Relaxed structures from a DFT study of interstitial O in amorphous In-Ga-Zn oxide (In:Ga:Zn = 1:4:1)

They can include metastable forms and reference structures, such as a clean host or a free molecule. Learned potentials proposed many of the starting structures, and made any amorphous part.

A periodic cell (Ga48In12O103Zn12, charge -2), relaxed in HSE06:
175
Lattice="12.821 0 0 0 12.821 0 0 0 12.821" pbc="T T T"
O 8.313 12.684 0.009
O 6.083 4.857 0.071
O 10.866 1.548 0.188
O 11.9 11.418 0.273
Ga 4.444 1.265 0.4
O 0.29 7.769 0.501
O 10.469 9.059 0.457
In 3.705 11.166 0.493
O 6.263 1.839 0.607
O 8.814 3.769 0.606
O 1.377 4.844 0.604
In 4.461 6.144 0.584
Ga 12.671 1.529 0.665
O 2.8 7.363 0.694
Zn 7.654 7.258 0.763
O 10.585 6.299 0.859
O 7.65 9.241 0.926
Ga 6.969 3.529 0.958
O 1.797 10.351 1.225
O 3.39 2.713 1.291
Ga 7.4 0.474 1.435
Ga 11.554 7.838 1.528
O 0.752 0.197 1.553
O 5.852 7.328 1.616
Ga 1.572 8.57 1.745
Ga 9.234 9.724 1.699
O 3.824 0.096 1.774
Ga 9.525 5.099 1.76
Ga 0.175 11.208 1.841
Zn 10.04 2.259 1.915
O 12.723 2.92 1.96
Ga 6.156 9.094 2.101
O 4.635 10.125 2.126
Ga 0.512 4.683 2.222
O 8.22 6.21 2.438
O 12.549 9.303 2.423
O 8.308 1.685 2.462
Zn 2.316 0.969 2.566
O 4.143 5.458 2.682
O 6.586 12.316 2.724
O 6.65 3.823 2.752
O 12.526 6.268 2.764
O 9.317 11.223 2.755
O 10.368 3.98 2.885
Zn 6.207 5.693 2.973
O 10.18 8.561 2.975
O 11.078 1.093 3.054
Zn 3.437 3.671 3.052
O 2.045 8.049 3.486
O 7.274 8.932 3.526
Zn 5.112 0.639 3.611
Ga 12.509 2.078 3.605
O 1.583 4.195 3.601
O 12.106 11.462 3.609
Ga 3.83 10.516 3.775
Ga 7.546 2.609 3.861
Ga 7.849 11.591 3.884
O 3.609 1.953 4.034
Ga 11.391 9.707 4.002
O 1.107 1.057 4.138
In 8.751 7.421 4.051
O 2.021 10.964 4.053
Ga 10.57 12.546 4.129
In 3.664 6.901 4.206
Ga 12.143 6.717 4.481
O 10.395 6.16 4.635
O 4.36 8.942 4.615
Ga 10.297 4.243 4.734
O 5.849 6.557 4.661
O 4.404 11.997 4.727
O 6.394 1.608 4.82
O 8.891 12.808 4.845
O 11.95 3.125 5.027
O 8.618 3.489 5.038
O 12.312 8.43 5.03
Ga 0.749 12.242 5.007
In 1.393 9.316 5.14
O 6.952 10.844 5.269
Zn 1.138 4.411 5.426
In 6.311 8.81 5.467
O 10.41 10.376 5.493
O 11.668 0.24 5.682
Ga 2.903 1.584 5.719
O 2.681 5.887 5.814
O 8.229 8.06 5.899
O 0.02 6.019 6.15
Ga 5.54 11.722 6.088
O 0.32 10.87 6.219
O 1.836 0.206 6.411
Zn 5.746 2.49 6.437
Ga 6.047 5.882 6.375
Ga 11.529 1.966 6.548
O 2.238 3.209 6.519
O 5.054 4.359 6.562
O 10.402 4.42 6.629
O 2.44 8.463 6.717
In 8.361 0.451 6.855
O 4.299 1.323 6.878
O 7.699 5.354 6.864
Ga 11.357 11.465 6.91
O 9.783 1.935 7.032
Ga 8.745 3.563 7.033
In 9.663 9.027 7.017
O 5.427 7.474 7.089
O 5.141 10.134 7.092
Ga 3.385 4.578 7.227
Ga 1.523 6.911 7.216
Ga 11.299 5.826 7.3
O 6.5 12.54 7.378
Ga 4.096 8.645 7.549
O 7.309 2.435 7.628
O 12.611 2.59 7.849
O 9.689 11.973 7.794
O 10.014 7.039 7.853
Ga 1.294 12.417 8.047
O 11.247 9.941 8.123
O 12.292 12.607 8.211
O 2.439 5.783 8.338
Zn 1.704 2.55 8.388
Ga 8.54 5.975 8.368
O 0.353 7.834 8.411
O 8.194 9.712 8.365
Zn 4.461 0.782 8.691
O 12.039 5.274 8.84
O 1.498 10.745 8.842
In 6.293 10.891 8.795
O 8.762 4.214 8.944
Ga 0.047 9.577 8.864
O 3.483 3.624 8.986
O 2.247 0.799 9.185
O 3.772 8.758 9.343
Ga 7.279 3.013 9.441
Ga 12.085 3.567 9.447
O 4.539 11.827 9.364
Ga 9.264 11.22 9.47
O 7.603 6.883 9.642
Ga 11.534 0.479 9.724
O 5.667 1.812 9.891
Zn 12.545 6.761 9.944
Ga 7.989 8.649 9.905
O 7.644 12.017 9.877
O 11.007 2.19 9.996
O 1.028 3.526 10.023
Ga 2.24 4.924 10.01
O 6.129 4.348 10.161
In 3.11 10.669 10.161
O 6.386 9.394 10.336
Ga 4.557 3.253 10.469
O 9.375 9.646 10.631
O 10.404 12.17 10.599
Ga 4.874 8.517 10.844
O 12.515 9.863 10.774
O 0.112 0.219 10.895
O 8.056 2.15 10.892
O 1.373 6.348 10.854
O 11.057 7.399 10.975
Ga 1.9 0.921 11.061
Ga 6.715 5.769 11.185
In 6.833 0.424 11.288
O 10.884 4.532 11.308
O 3.407 4.526 11.539
O 5.285 6.916 11.538
Ga 10.915 9.153 11.494
O 3.542 1.912 11.598
In 9.818 2.844 11.61
Ga 0.282 11.397 11.697
O 2.159 11.883 11.696
O 3.886 9.697 11.837
Ga 10.162 6.079 11.861
O 8.311 6.327 12.057
O 1.12 2.117 12.32
O 5.173 12.535 12.382
Zn 10.221 12.475 12.533
Ga 1.421 6.526 12.629
Ga 2.413 3.382 12.687
